Relaxed crystal structures

BiCrO4 (I41md), relaxed in r2SCAN+U:
{"group": "I4_1md", "cell": {"a": 6.704, "c": 6.329}, "sites": [["Cr", "4a", 0, 0, 0], ["Bi", "4a", 0, 0, 0.511], ["O", "8b", 0, 0.3023, 0.0161], ["O", "8b", 0, 0.313, 0.4926]]}

CrRuO4 (I41md), relaxed in HSE06:
{"group": "I4_1md", "cell": {"a": 6.347, "c": 5.975}, "sites": [["Cr", "4a", 0, 0, 0], ["Ru", "4a", 0, 0, 0.506], ["O", "8b", 0, 0.301, 1.0038], ["O", "8b", 0, 0.3045, 0.504]]}

LaCrO3 (Imma), relaxed in r2SCAN+U:
{"group": "Imma", "cell": {"a": 5.476, "b": 7.748, "c": 5.544}, "sites": [["La", "4e", 0, 0.25, 0.9941], ["Cr", "4b", 0, 0, 0.5], ["O", "4e", 0, 0.25, 0.4265], ["O", "8g", 0.25, 0.96, 0.25]]}

BiCrO3 (Ima2), relaxed in r2SCAN+U:
{"group": "Ima2", "cell": {"a": 7.774, "b": 5.556, "c": 5.532}, "sites": [["Cr", "4a", 0, 0, 0], ["Bi", "4b", 0.25, 0.4832, 0.0602], ["O", "4b", 0.25, 0.9268, 0.9645], ["O", "8c", 0.9552, 0.7413, 0.2367]]}

MnCrO3 (Cc), relaxed in r2SCAN+U:
{"group": "Cc", "cell": {"a": 8.53, "b": 5.096, "c": 5.353, "beta": 121.11}, "sites": [["Mn", "4a", 0.35, 0.249, 0.05], ["Cr", "4a", 0.1554, 0.2489, 0.4599], ["O", "4a", 0.2448, 0.5658, 0.7334], ["O", "4a", 0.4056, 0.1132, 0.7623], ["O", "4a", 0.1, 0.0956, 0.7536]]}

CrSbO4 (P21212), relaxed in r2SCAN+U:
{"group": "P2_12_12", "cell": {"a": 5.092, "b": 4.509, "c": 5.56}, "sites": [["Cr", "2a", 0, 0, 0.909], ["Sb", "2b", 0, 0.5, 0.3927], ["O", "4c", 0.1731, 0.2689, 0.1382], ["O", "4c", 0.3341, 0.7354, 0.3641]]}
